Relaxed surfaces of Ti5Co2Zn4 (I4/mmm)

Miller indices refer to the conventional cell with roughly a = 3.0 Å, c = 37.0 Å. A slab's termination, or an adsorbate's site, needn't be the most stable one. Unless it was free, the lattice is the bulk crystal's, which may come from another functional.

A (001) slab (4 Co, 10 Ti and 8 Zn atoms), relaxed in r2SCAN:
22
Lattice="2.9402 0 0 0 2.9402 0 0 0 50.1934" pbc="T T F"
Zn 0 0 7.482
Ti 1.47 1.47 9.221
Zn 0 0 11.015
Ti 1.47 1.47 12.801
Co 0 0 14.317
Ti 1.47 1.47 15.827
Co 0 0 17.335
Ti 1.47 1.47 18.848
Zn 0 0 20.648
Ti 1.47 1.47 22.435
Zn 0 0 24.306
Zn 1.47 1.47 25.888
Ti 0 0 27.758
Zn 1.47 1.47 29.546
Ti 0 0 31.345
Co 1.47 1.47 32.858
Ti 0 0 34.366
Co 1.47 1.47 35.876
Ti 0 0 37.391
Zn 1.47 1.47 39.177
Ti 0 0 40.974
Zn 1.47 1.47 42.713

A (109) slab (20 Co, 50 Ti and 40 Zn atoms), relaxed in r2SCAN with the first 42 atoms held:
110
Lattice="2.9402 0 0 0 45.5536 0 0 0 26.5077" pbc="T T F"
Ti 1.47 14.237 11.188
Ti 0 37.014 11.188
Co 0 12.152 11.506
Co 1.47 34.929 11.506
Ti 1.47 10.07 11.827
Ti 0 32.847 11.827
Zn 0 7.751 11.978
Zn 1.47 30.528 11.978
Ti 1.47 5.443 12.137
Ti 0 28.219 12.137
Zn 0 3.067 12.247
Zn 1.47 25.844 12.247
Zn 1.47 0.922 12.523
Zn 0 23.699 12.523
Ti 1.47 21.323 12.633
Ti 0 44.1 12.633
Zn 0 19.015 12.792
Zn 1.47 41.792 12.792
Ti 1.47 16.696 12.943
Ti 0 39.473 12.943
Co 0 14.614 13.263
Co 1.47 37.391 13.263
Ti 1.47 12.529 13.582
Ti 0 35.306 13.582
Co 0 10.444 13.9
Co 1.47 33.221 13.9
Ti 1.47 8.362 14.22
Ti 0 31.139 14.22
Zn 0 6.043 14.371
Zn 1.47 28.82 14.371
Ti 1.47 3.735 14.53
Ti 0 26.511 14.53
Zn 0 1.359 14.641
Zn 1.47 24.136 14.641
Zn 0 21.991 14.916
Zn 1.47 44.768 14.916
Ti 1.47 19.615 15.027
Ti 0 42.392 15.027
Zn 0 17.307 15.185
Zn 1.47 40.084 15.185
Ti 1.47 14.988 15.336
Ti 0 37.765 15.336
Zn 0 6.403 7.543
Zn 1.47 29.18 7.543
Ti 1.47 8.789 7.565
Ti 0 31.566 7.565
Zn 1.47 4.204 7.779
Zn 0 26.981 7.779
Ti 0 1.832 7.978
Ti 1.47 19.858 7.99
Zn 0 22.207 8.021
Ti 1.47 24.609 7.978
Ti 0 42.635 7.99
Zn 1.47 44.984 8.021
Ti 1.47 16.016 8.711
Ti 0 38.793 8.711
Co 0 18.148 8.789
Co 1.47 40.924 8.789
Ti 1.47 11.966 9.264
Co 0 13.973 9.303
Ti 0 34.743 9.264
Co 1.47 36.75 9.303
Zn 0 9.659 9.611
Zn 1.47 32.436 9.611
Ti 1.47 7.225 9.731
Ti 0 30.002 9.731
Zn 0 4.852 9.88
Zn 1.47 27.629 9.88
Ti 0 0.263 10.231
Zn 1.47 2.664 10.157
Zn 0 20.689 10.24
Ti 1.47 23.04 10.231
Zn 0 25.441 10.157
Zn 1.47 43.466 10.24
Ti 1.47 18.412 10.616
Ti 0 41.189 10.616
Co 0 16.318 10.832
Co 1.47 39.095 10.832
Co 0 12.921 15.751
Co 1.47 35.698 15.751
Ti 1.47 10.776 15.985
Ti 0 33.553 15.985
Co 0 8.722 16.355
Co 1.47 31.499 16.355
Ti 1.47 6.666 16.544
Ti 0 29.443 16.544
Ti 1.47 2.103 16.856
Zn 0 4.424 16.857
Ti 0 24.88 16.856
Zn 1.47 27.201 16.857
Zn 1.47 22.583 17.122
Zn 0 45.36 17.122
Ti 1.47 17.939 17.317
Zn 0 20.379 17.252
Ti 0 40.716 17.317
Zn 1.47 43.156 17.252
Zn 0 15.518 17.585
Zn 1.47 38.295 17.585
Ti 1.47 13.076 17.849
Ti 0 35.853 17.849
Co 0 11.037 17.89
Co 1.47 33.814 17.89
Co 0 6.859 18.381
Co 1.47 29.635 18.381
Ti 1.47 9.002 18.47
Ti 0 31.779 18.47
Zn 0 2.8 19.022
Zn 1.47 25.576 19.022
Ti 1.47 5.144 19.176
Ti 0 27.92 19.176

A (1 0 10) slab (20 Co, 50 Ti and 40 Zn atoms, net moment 1.4 μB), relaxed in r2SCAN with the first 40 atoms held:
110
Lattice="2.9402 0 0 0 47.3222 0 0 0 26.1869" pbc="T T F"
Ti 1.47 17.807 11.038
Zn 0 20.131 11.004
Ti 1.47 22.444 10.963
Zn 0 24.823 10.972
Co 0 15.712 11.253
Ti 1.47 13.613 11.465
Co 0 11.515 11.677
Zn 0 7.096 11.925
Ti 1.47 9.42 11.892
Zn 0 2.404 11.958
Ti 1.47 4.782 11.967
Zn 1.47 0.248 12.124
Ti 0 45.192 12.115
Ti 0 40.555 12.19
Zn 1.47 42.879 12.156
Co 1.47 38.46 12.405
Ti 0 36.361 12.617
Co 1.47 34.263 12.829
Ti 0 32.167 13.044
Zn 1.47 25.152 13.11
Ti 0 27.53 13.119
Zn 1.47 29.844 13.077
Ti 1.47 15.98 13.342
Zn 0 18.304 13.308
Ti 1.47 20.618 13.267
Zn 0 22.996 13.276
Co 0 13.885 13.557
Ti 1.47 11.787 13.769
Co 0 9.688 13.981
Zn 0 5.269 14.229
Ti 1.47 7.593 14.196
Zn 0 0.577 14.262
Ti 1.47 2.956 14.271
Ti 0 43.365 14.418
Zn 1.47 45.743 14.428
Ti 0 38.728 14.494
Zn 1.47 41.052 14.46
Co 1.47 36.633 14.708
Ti 0 34.534 14.921
Co 1.47 32.436 15.133
Zn 0 5.997 7.423
Ti 0 44.007 7.397
Zn 1.47 3.793 7.549
Zn 1.47 46.347 7.545
Ti 0 1.418 7.628
Ti 1.47 8.376 7.571
Ti 0 40.173 7.92
Co 1.47 42.268 8.115
Ti 0 36.086 8.296
Zn 1.47 33.644 8.401
Co 1.47 38.115 8.398
Ti 1.47 19.449 8.635
Zn 1.47 28.753 8.556
Zn 0 21.753 8.727
Zn 0 26.531 8.688
Ti 0 31.218 8.665
Ti 1.47 24.14 8.766
Ti 1.47 15.486 9.076
Co 0 17.595 9.213
Ti 1.47 11.439 9.428
Co 0 13.439 9.575
Zn 0 4.324 9.68
Ti 1.47 6.695 9.652
Zn 0 9.126 9.661
Zn 1.47 44.719 9.68
Zn 1.47 2.132 9.849
Ti 0 47.055 9.797
Ti 0 42.439 9.959
Co 1.47 40.342 10.064
Ti 0 38.258 10.304
Co 1.47 36.112 10.419
Ti 0 34.037 10.665
Zn 1.47 27.006 10.836
Ti 0 29.372 10.802
Zn 1.47 31.718 10.852
Ti 0 30.315 15.275
Zn 1.47 23.293 15.385
Ti 0 25.687 15.434
Zn 0 16.418 15.533
Zn 1.47 28.026 15.543
Ti 1.47 18.761 15.587
Zn 0 21.12 15.556
Ti 1.47 14.107 15.726
Co 0 12.032 15.97
Ti 1.47 9.891 16.081
Co 0 7.815 16.341
Ti 1.47 5.759 16.43
Ti 1.47 1.206 16.51
Zn 0 3.512 16.636
Ti 0 41.61 16.621
Zn 1.47 44.035 16.677
Zn 0 46.228 16.667
Co 1.47 34.686 16.818
Zn 1.47 39.199 16.767
Ti 0 36.757 16.854
Co 1.47 30.513 17.114
Ti 0 32.608 17.282
Ti 0 23.991 17.607
Ti 1.47 16.919 17.72
Zn 1.47 21.603 17.699
Zn 1.47 26.398 17.688
Zn 0 19.381 17.832
Ti 0 28.747 17.817
Co 0 10.03 17.997
Zn 0 14.498 17.992
Ti 1.47 12.058 18.091
Co 0 5.85 18.273
Ti 1.47 7.984 18.476
Zn 0 1.766 18.713
Ti 1.47 4.101 18.985

A (1 0 12) slab (20 Co, 50 Ti and 40 Zn atoms), relaxed in r2SCAN with the first 42 atoms held:
110
Lattice="2.9402 0 0 0 51.1837 0 0 0 25.3218" pbc="T T F"
Ti 1.47 17.765 10.769
Zn 0 20.073 10.935
Co 0 28.714 11.041
Ti 1.47 30.821 11.016
Ti 1.47 22.39 11.111
Co 0 24.496 11.086
Ti 1.47 26.605 11.063
Zn 0 33.138 11.191
Ti 1.47 35.446 11.358
Zn 0 37.813 11.582
Zn 1.47 39.976 11.61
Ti 0 42.343 11.834
Zn 1.47 44.651 12
Ti 0 0 12.128
Co 1.47 2.109 12.106
Ti 0 4.215 12.081
Ti 0 46.968 12.176
Co 1.47 49.075 12.151
Zn 1.47 6.533 12.256
Ti 0 8.84 12.423
Zn 1.47 11.208 12.647
Zn 0 13.37 12.675
Ti 1.47 15.738 12.899
Zn 0 18.046 13.065
Ti 1.47 28.794 13.146
Ti 1.47 20.363 13.241
Co 0 22.469 13.216
Ti 1.47 24.578 13.193
Co 0 26.687 13.171
Zn 0 31.111 13.321
Ti 1.47 33.419 13.488
Zn 0 35.786 13.712
Zn 1.47 37.949 13.74
Ti 0 40.316 13.964
Zn 1.47 42.624 14.13
Co 1.47 0.082 14.236
Ti 0 2.188 14.211
Ti 0 44.942 14.306
Co 1.47 47.048 14.281
Ti 0 49.157 14.258
Zn 1.47 4.506 14.387
Ti 0 6.814 14.553
Zn 1.47 44.314 7.493
Ti 0 8.088 7.609
Zn 1.47 49.069 7.678
Ti 0 0.232 7.751
Ti 0 4.244 7.792
Ti 0 46.67 7.78
Zn 1.47 10.4 7.969
Co 1.47 2.181 8.1
Co 1.47 6.307 8.184
Ti 0 12.768 8.271
Zn 1.47 15.133 8.404
Zn 0 17.322 8.459
Ti 1.47 19.729 8.729
Zn 0 22.132 8.803
Ti 1.47 32.68 8.773
Ti 1.47 24.561 8.936
Ti 1.47 28.699 8.859
Zn 0 34.97 9.059
Co 0 26.613 9.163
Co 0 30.774 9.176
Ti 1.47 37.348 9.324
Zn 0 39.765 9.448
Zn 1.47 42.048 9.423
Ti 0 44.393 9.709
Zn 1.47 8.589 9.947
Co 1.47 51.15 9.885
Ti 0 2.113 10.009
Co 1.47 4.216 9.954
Ti 0 6.305 10.032
Zn 1.47 46.695 9.993
Ti 0 49.042 9.963
Ti 0 10.887 10.283
Zn 1.47 13.251 10.55
Zn 0 15.419 10.579
Zn 1.47 9.16 14.742
Zn 0 11.328 14.772
Ti 1.47 13.691 15.039
Ti 1.47 18.274 15.29
Ti 1.47 22.466 15.313
Zn 0 29.067 15.328
Zn 0 15.99 15.375
Co 0 20.363 15.368
Co 0 24.612 15.437
Ti 1.47 26.72 15.359
Ti 1.47 31.369 15.612
Zn 0 33.714 15.899
Zn 1.47 35.997 15.874
Ti 0 38.414 15.997
Co 1.47 44.987 16.145
Co 1.47 49.149 16.158
Zn 1.47 40.792 16.262
Ti 0 0.017 16.386
Zn 1.47 2.447 16.519
Ti 0 43.082 16.548
Ti 0 47.063 16.462
Ti 0 4.849 16.592
Zn 1.47 7.256 16.863
Zn 0 9.446 16.917
Ti 1.47 11.811 17.051
Co 0 18.272 17.138
Co 0 22.397 17.222
Zn 0 14.178 17.353
Ti 1.47 20.334 17.53
Ti 1.47 29.092 17.541
Ti 1.47 24.347 17.57
Zn 0 26.694 17.644
Ti 1.47 16.491 17.712
Zn 0 31.449 17.829

A (1 0 10) slab (20 Co, 50 Ti and 40 Zn atoms, net moment 3.1 μB), relaxed in r2SCAN with the first 41 atoms held:
110
Lattice="2.9402 0 0 0 47.3222 0 0 0 26.0046" pbc="T T F"
Zn 1.47 25.152 10.872
Ti 0 27.53 10.881
Ti 1.47 20.618 11.029
Zn 0 22.996 11.038
Ti 1.47 15.98 11.104
Zn 0 18.304 11.07
Co 0 13.885 11.319
Ti 1.47 11.787 11.531
Co 0 9.688 11.743
Zn 0 0.577 12.024
Ti 1.47 2.956 12.033
Zn 0 5.269 11.991
Ti 1.47 7.593 11.958
Zn 1.47 41.052 12.222
Ti 0 43.365 12.18
Zn 1.47 45.743 12.19
Ti 0 38.728 12.256
Co 1.47 36.633 12.47
Ti 0 34.534 12.683
Co 1.47 32.436 12.895
Zn 1.47 28.017 13.143
Ti 0 30.34 13.11
Zn 1.47 23.325 13.175
Ti 0 25.703 13.185
Ti 1.47 18.791 13.332
Zn 0 21.169 13.342
Ti 1.47 14.154 13.408
Zn 0 16.477 13.374
Co 0 12.058 13.622
Ti 1.47 9.96 13.835
Co 0 7.861 14.047
Ti 1.47 1.129 14.337
Zn 0 3.442 14.295
Ti 1.47 5.766 14.262
Zn 0 46.073 14.327
Zn 1.47 39.225 14.526
Ti 0 41.538 14.484
Zn 1.47 43.917 14.494
Ti 0 36.901 14.56
Co 1.47 34.806 14.774
Ti 0 32.707 14.987
Zn 0 8.694 7.346
Zn 0 3.986 7.476
Ti 1.47 6.355 7.52
Ti 0 42.123 7.465
Zn 1.47 1.842 7.625
Ti 1.47 11.094 7.567
Zn 1.47 44.448 7.614
Ti 0 46.821 7.695
Ti 0 38.308 7.979
Co 1.47 40.394 8.181
Ti 0 34.241 8.356
Zn 1.47 31.807 8.472
Co 1.47 36.258 8.464
Zn 1.47 26.929 8.624
Ti 1.47 17.659 8.678
Zn 0 24.712 8.725
Ti 0 29.385 8.736
Zn 0 19.955 8.789
Ti 1.47 22.332 8.832
Ti 1.47 13.766 9.133
Co 0 15.846 9.302
Co 0 11.699 9.49
Ti 1.47 9.441 9.576
Ti 1.47 4.714 9.725
Zn 0 7.07 9.701
Zn 0 2.359 9.769
Zn 1.47 42.835 9.757
Zn 1.47 0.196 9.923
Ti 0 45.156 9.876
Ti 0 40.566 10.028
Co 1.47 38.478 10.124
Ti 0 36.411 10.373
Co 1.47 34.267 10.483
Ti 0 32.198 10.736
Zn 1.47 29.876 10.923
Co 1.47 30.605 15.23
Ti 0 28.494 15.346
Zn 1.47 21.482 15.449
Ti 0 23.87 15.498
Zn 0 14.614 15.602
Zn 0 19.311 15.618
Zn 1.47 26.207 15.612
Ti 1.47 16.953 15.651
Ti 1.47 12.303 15.795
Co 0 10.261 16.016
Ti 1.47 8.12 16.133
Co 0 6.047 16.348
Ti 1.47 46.678 16.538
Ti 1.47 3.965 16.612
Zn 0 44.321 16.636
Zn 0 1.711 16.708
Ti 0 39.741 16.693
Zn 1.47 37.341 16.837
Zn 1.47 42.149 16.762
Co 1.47 32.862 16.885
Ti 0 34.915 16.929
Co 1.47 28.681 17.188
Ti 0 30.783 17.361
Ti 0 22.176 17.672
Ti 1.47 15.132 17.785
Zn 1.47 19.794 17.762
Zn 1.47 24.578 17.753
Zn 0 17.584 17.896
Ti 0 26.922 17.892
Co 0 8.302 18.027
Zn 0 12.736 18.049
Ti 1.47 10.318 18.149
Co 0 4.247 18.451
Ti 1.47 6.277 18.497

A (1 0 10) slab (20 Co, 50 Ti and 40 Zn atoms), relaxed in r2SCAN with the first 36 atoms held:
110
Lattice="2.9402 0 0 0 47.3222 0 0 0 26.0718" pbc="T T F"
Co 0 17.539 11.096
Ti 1.47 15.44 11.308
Co 0 13.342 11.52
Ti 1.47 11.246 11.735
Zn 0 4.231 11.801
Ti 1.47 6.609 11.81
Zn 0 8.923 11.769
Zn 1.47 2.075 11.967
Ti 0 42.382 12.033
Zn 1.47 44.706 11.999
Ti 0 47.019 11.958
Co 1.47 40.286 12.248
Ti 0 38.188 12.46
Co 1.47 36.09 12.672
Zn 1.47 31.67 12.92
Ti 0 33.994 12.887
Zn 1.47 26.979 12.953
Ti 0 29.357 12.962
Ti 1.47 22.444 13.11
Zn 0 24.823 13.119
Ti 1.47 17.807 13.185
Zn 0 20.131 13.151
Co 0 15.712 13.4
Ti 1.47 13.613 13.612
Co 0 11.515 13.824
Ti 1.47 9.42 14.039
Zn 0 2.404 14.105
Ti 1.47 4.782 14.114
Zn 0 7.096 14.072
Zn 1.47 0.248 14.271
Ti 0 40.555 14.337
Zn 1.47 42.879 14.303
Ti 0 45.192 14.262
Co 1.47 38.46 14.552
Ti 0 36.361 14.764
Co 1.47 34.263 14.976
Ti 0 45.768 7.245
Zn 1.47 0.764 7.392
Ti 0 3.138 7.479
Zn 1.47 5.454 7.508
Ti 0 41.957 7.753
Co 1.47 44.038 7.96
Ti 0 37.905 8.125
Co 1.47 39.913 8.241
Zn 1.47 35.477 8.251
Ti 1.47 21.23 8.411
Zn 1.47 30.595 8.396
Zn 0 23.577 8.54
Zn 0 28.372 8.533
Ti 0 33.059 8.507
Ti 1.47 25.983 8.622
Ti 1.47 17.368 8.945
Co 0 19.463 9.116
Ti 1.47 13.233 9.367
Co 0 15.291 9.412
Zn 0 6.066 9.512
Zn 0 10.807 9.458
Zn 1.47 46.479 9.541
Ti 1.47 8.415 9.582
Ti 0 1.47 9.661
Zn 1.47 3.828 9.732
Ti 0 44.21 9.806
Co 1.47 42.126 9.903
Ti 0 40.067 10.151
Co 1.47 37.927 10.259
Ti 0 35.861 10.513
Ti 0 31.208 10.643
Zn 0 21.948 10.685
Zn 1.47 28.849 10.675
Zn 1.47 33.546 10.696
Ti 1.47 24.284 10.794
Zn 0 26.675 10.846
Ti 1.47 19.66 10.954
Ti 0 32.141 15.118
Zn 1.47 25.126 15.226
Ti 0 27.518 15.278
Zn 0 18.255 15.375
Ti 1.47 20.594 15.429
Zn 0 22.953 15.397
Zn 1.47 29.853 15.387
Ti 1.47 15.94 15.559
Co 0 13.875 15.813
Ti 1.47 11.735 15.921
Co 0 9.676 16.169
Zn 0 0.651 16.34
Ti 1.47 7.592 16.265
Ti 1.47 3.009 16.411
Zn 0 5.322 16.531
Ti 0 43.386 16.49
Zn 1.47 40.993 16.613
Zn 1.47 45.736 16.559
Co 1.47 36.511 16.66
Ti 0 38.568 16.705
Co 1.47 32.338 16.956
Ti 0 34.433 17.127
Ti 0 25.818 17.45
Zn 1.47 23.429 17.538
Zn 1.47 28.224 17.532
Ti 1.47 18.742 17.565
Zn 0 21.206 17.675
Ti 0 30.572 17.661
Co 0 11.89 17.83
Zn 0 16.324 17.82
Ti 1.47 13.897 17.947
Co 0 7.764 18.112
Ti 1.47 9.845 18.319
Ti 1.47 1.342 18.592
Zn 0 46.348 18.563
Zn 0 3.716 18.679
Ti 1.47 6.035 18.826

A (109) slab (20 Co, 50 Ti and 40 Zn atoms), relaxed in r2SCAN with the first 42 atoms held:
110
Lattice="2.9402 0 0 0 45.5536 0 0 0 26.3911" pbc="T T F"
Co 0 13.86 11.12
Co 1.47 36.637 11.12
Ti 1.47 11.778 11.441
Ti 0 34.555 11.441
Zn 0 9.459 11.592
Zn 1.47 32.236 11.592
Ti 1.47 7.151 11.751
Ti 0 29.927 11.751
Zn 0 4.775 11.861
Zn 1.47 27.552 11.861
Zn 1.47 2.63 12.137
Zn 0 25.407 12.137
Ti 0 0.254 12.247
Ti 1.47 23.031 12.247
Zn 0 20.723 12.406
Zn 1.47 43.5 12.406
Ti 1.47 18.404 12.557
Ti 0 41.181 12.557
Co 0 16.322 12.877
Co 1.47 39.099 12.877
Ti 1.47 14.237 13.196
Ti 0 37.014 13.196
Co 0 12.152 13.514
Co 1.47 34.929 13.514
Ti 1.47 10.07 13.834
Ti 0 32.847 13.834
Zn 0 7.751 13.985
Zn 1.47 30.528 13.985
Ti 1.47 5.443 14.144
Ti 0 28.219 14.144
Zn 0 3.067 14.255
Zn 1.47 25.844 14.255
Zn 1.47 0.922 14.53
Zn 0 23.699 14.53
Ti 1.47 21.323 14.641
Ti 0 44.1 14.641
Zn 0 19.015 14.799
Zn 1.47 41.792 14.799
Ti 1.47 16.696 14.95
Ti 0 39.473 14.95
Co 0 14.614 15.271
Co 1.47 37.391 15.271
Zn 1.47 5.773 7.513
Zn 0 28.55 7.513
Zn 1.47 1.082 7.636
Ti 0 3.46 7.601
Ti 1.47 21.536 7.61
Zn 0 23.859 7.636
Ti 1.47 26.236 7.601
Ti 0 44.313 7.61
Ti 1.47 17.742 8.317
Ti 0 40.518 8.317
Co 0 19.832 8.401
Co 1.47 42.609 8.401
Co 0 15.7 8.919
Co 1.47 38.477 8.919
Ti 1.47 13.665 8.985
Ti 0 36.442 8.985
Zn 0 11.234 9.189
Zn 1.47 34.011 9.189
Ti 1.47 8.844 9.433
Ti 0 31.621 9.433
Zn 0 6.492 9.482
Zn 1.47 29.269 9.482
Zn 1.47 4.266 9.815
Zn 0 27.043 9.815
Ti 0 1.906 9.864
Zn 0 22.365 9.866
Ti 1.47 24.683 9.864
Zn 1.47 45.142 9.866
Ti 1.47 20.11 10.238
Ti 0 42.887 10.238
Co 0 18.03 10.443
Co 1.47 40.807 10.443
Ti 1.47 15.988 10.806
Ti 0 38.765 10.806
Ti 1.47 12.485 15.585
Ti 0 35.262 15.585
Co 0 10.444 15.948
Co 1.47 33.22 15.948
Ti 1.47 8.364 16.153
Ti 0 31.14 16.153
Ti 1.47 3.791 16.527
Zn 0 6.108 16.525
Ti 0 26.568 16.527
Zn 1.47 28.885 16.525
Zn 0 1.431 16.576
Zn 1.47 24.208 16.576
Zn 0 21.982 16.909
Zn 1.47 44.759 16.909
Ti 1.47 19.63 16.958
Ti 0 42.407 16.958
Zn 0 17.24 17.202
Zn 1.47 40.017 17.202
Ti 1.47 14.809 17.406
Ti 0 37.585 17.406
Co 0 12.774 17.472
Co 1.47 35.55 17.472
Co 0 8.642 17.99
Co 1.47 31.419 17.99
Ti 1.47 10.732 18.074
Ti 0 33.509 18.074
Ti 1.47 2.237 18.79
Zn 0 4.614 18.756
Ti 1.47 6.937 18.781
Ti 0 25.014 18.79
Zn 1.47 27.391 18.756
Ti 0 29.714 18.781
Zn 1.47 22.701 18.878
Zn 0 45.478 18.878

A (1 0 12) slab (20 Co, 50 Ti and 40 Zn atoms, net moment 0.7 μB), relaxed in r2SCAN with the first 42 atoms held:
110
Lattice="2.9402 0 0 0 51.1837 0 0 0 25.1835" pbc="T T F"
Ti 1.47 28.794 10.626
Ti 1.47 20.363 10.721
Co 0 22.469 10.696
Ti 1.47 24.578 10.673
Co 0 26.687 10.651
Zn 0 31.111 10.801
Ti 1.47 33.419 10.968
Zn 0 35.786 11.191
Zn 1.47 37.949 11.22
Ti 0 40.316 11.443
Zn 1.47 42.624 11.61
Co 1.47 0.082 11.716
Ti 0 2.188 11.691
Ti 0 49.157 11.738
Ti 0 44.942 11.786
Co 1.47 47.048 11.761
Zn 1.47 4.506 11.866
Ti 0 6.814 12.033
Zn 1.47 9.181 12.256
Zn 0 11.344 12.285
Ti 1.47 13.711 12.508
Zn 0 16.019 12.675
Co 0 20.443 12.826
Ti 1.47 22.552 12.803
Co 0 24.661 12.781
Ti 1.47 26.767 12.756
Ti 1.47 18.336 12.851
Zn 0 29.084 12.931
Ti 1.47 31.392 13.098
Zn 0 33.76 13.321
Zn 1.47 35.922 13.35
Ti 0 38.29 13.573
Zn 1.47 40.597 13.74
Ti 0 0.162 13.821
Co 1.47 49.239 13.846
Ti 0 42.915 13.916
Co 1.47 45.021 13.891
Ti 0 47.13 13.868
Zn 1.47 2.479 13.996
Ti 0 4.787 14.163
Zn 1.47 7.154 14.387
Zn 0 9.317 14.415
Ti 0 6.064 7.223
Ti 0 2.209 7.406
Zn 1.47 46.923 7.439
Ti 0 49.305 7.447
Zn 1.47 8.377 7.58
Co 1.47 0.13 7.707
Co 1.47 4.272 7.787
Ti 0 10.745 7.88
Zn 1.47 13.114 8.01
Zn 0 15.312 8.066
Ti 1.47 17.729 8.388
Zn 0 20.131 8.416
Ti 1.47 30.639 8.381
Ti 1.47 22.548 8.54
Ti 1.47 26.669 8.467
Zn 0 32.923 8.677
Co 0 24.585 8.774
Co 0 28.738 8.784
Ti 1.47 35.292 8.93
Zn 0 37.663 9.047
Zn 1.47 39.868 9.13
Zn 1.47 44.73 9.339
Ti 0 42.29 9.422
Ti 0 0.098 9.622
Co 1.47 2.189 9.561
Ti 0 4.277 9.639
Zn 1.47 6.564 9.56
Ti 0 47.015 9.623
Co 1.47 49.158 9.565
Ti 0 8.862 9.894
Zn 1.47 11.224 10.16
Zn 0 13.388 10.186
Ti 1.47 15.73 10.366
Zn 0 18.046 10.614
Ti 1.47 11.682 14.653
Ti 1.47 16.278 14.906
Ti 1.47 20.465 14.936
Zn 0 13.986 14.976
Co 0 18.374 14.991
Co 0 22.612 15.016
Ti 1.47 24.702 14.953
Zn 0 27.033 14.978
Ti 1.47 29.372 15.223
Zn 0 31.759 15.428
Zn 1.47 33.966 15.431
Ti 0 36.333 15.682
Co 1.47 42.946 15.753
Co 1.47 47.123 15.767
Zn 1.47 38.714 15.887
Ti 0 49.17 15.992
Zn 1.47 0.421 16.13
Ti 0 41.025 16.147
Ti 0 45.035 16.067
Ti 0 2.828 16.202
Zn 1.47 5.24 16.477
Zn 0 7.437 16.56
Ti 1.47 9.807 16.682
Co 0 16.288 16.758
Co 0 20.442 16.847
Zn 0 12.178 16.967
Ti 1.47 18.351 17.141
Ti 1.47 22.454 17.132
Zn 0 24.9 17.242
Ti 1.47 27.34 17.196
Ti 1.47 14.492 17.315
Zn 0 29.779 17.524
Zn 1.47 31.992 17.615
Ti 0 34.315 17.659

A (108) slab (20 Co, 50 Ti and 40 Zn atoms, net moment 0.8 μB), relaxed in r2SCAN with the first 40 atoms held:
110
Lattice="2.9402 0 0 0 43.9109 0 0 0 27.0145" pbc="T T F"
Ti 1.47 4.563 11.259
Zn 0 2.197 11.499
Ti 1.47 15.844 11.451
Co 1.47 32.396 11.505
Zn 1.47 0.07 11.891
Co 0 13.782 11.884
Ti 0 30.335 11.939
Ti 0 41.615 12.131
Zn 1.47 28.028 12.216
Ti 1.47 11.718 12.316
Zn 1.47 39.319 12.415
Ti 0 25.731 12.5
Co 0 9.653 12.747
Zn 1.47 23.365 12.74
Ti 0 37.012 12.692
Zn 0 21.238 13.132
Co 1.47 34.95 13.126
Ti 1.47 7.592 13.18
Ti 1.47 18.872 13.372
Zn 0 5.285 13.457
Ti 0 32.886 13.557
Ti 1.47 2.988 13.742
Zn 0 16.576 13.657
Ti 1.47 14.269 13.934
Zn 0 0.622 13.982
Co 1.47 30.821 13.988
Co 0 12.207 14.367
Ti 0 28.76 14.422
Zn 1.47 42.406 14.374
Ti 0 40.04 14.614
Zn 1.47 26.453 14.699
Ti 1.47 10.143 14.798
Zn 1.47 37.744 14.898
Ti 0 24.156 14.983
Co 0 8.078 15.23
Zn 1.47 21.79 15.223
Ti 0 35.437 15.175
Zn 0 19.663 15.615
Co 1.47 33.375 15.609
Ti 1.47 6.017 15.663
Ti 1.47 14.606 7.336
Ti 0 39.947 7.564
Zn 1.47 42.297 7.594
Ti 0 28.871 7.749
Zn 1.47 26.493 7.847
Co 0 12.865 7.991
Ti 1.47 10.879 8.051
Zn 0 24.321 8.204
Zn 0 8.498 8.459
Ti 1.47 21.974 8.542
Ti 0 36.118 8.49
Co 1.47 38.281 8.457
Zn 0 19.609 8.715
Ti 1.47 6.136 8.926
Ti 1.47 17.296 8.879
Zn 0 3.695 9.081
Co 1.47 34.124 9.202
Zn 1.47 1.495 9.325
Co 0 15.322 9.284
Ti 0 32.119 9.283
Zn 1.47 29.841 9.746
Ti 0 43.123 9.718
Zn 1.47 40.8 9.843
Ti 1.47 13.28 9.891
Ti 0 27.415 9.992
Co 0 11.182 10.179
Zn 1.47 25.06 10.269
Ti 0 38.577 10.274
Ti 1.47 9.174 10.636
Co 1.47 36.539 10.587
Zn 0 22.899 10.674
Ti 1.47 20.5 10.877
Zn 0 6.89 11.047
Zn 0 18.165 11.089
Ti 0 34.497 11.075
Ti 1.47 17.299 15.843
Ti 0 31.278 16.04
Zn 0 3.733 16.09
Zn 0 14.976 16.095
Ti 1.47 1.39 16.237
Zn 0 42.905 16.438
Ti 1.47 12.681 16.482
Co 1.47 29.241 16.528
Co 0 10.569 16.831
Ti 0 27.206 16.838
Zn 1.47 40.738 16.839
Ti 0 38.377 17.117
Zn 1.47 24.986 17.266
Ti 1.47 8.442 17.379
Ti 0 22.672 17.389
Zn 1.47 35.948 17.37
Co 0 6.349 17.51
Zn 1.47 20.408 17.795
Ti 0 33.662 17.827
Co 1.47 31.656 17.912
Zn 0 18.236 18.009
Ti 1.47 15.835 18.191
Ti 1.47 4.615 18.312
Zn 0 2.302 18.408
Ti 0 29.662 18.626
Ti 1.47 43.837 18.571
Zn 0 13.488 18.676
Co 1.47 27.498 18.657
Ti 1.47 10.993 18.873
Zn 0 41.485 18.902
Co 0 9.111 19.222
Zn 1.47 39.31 19.259
Ti 0 36.93 19.363
Zn 1.47 23.475 19.515
Ti 0 25.826 19.546
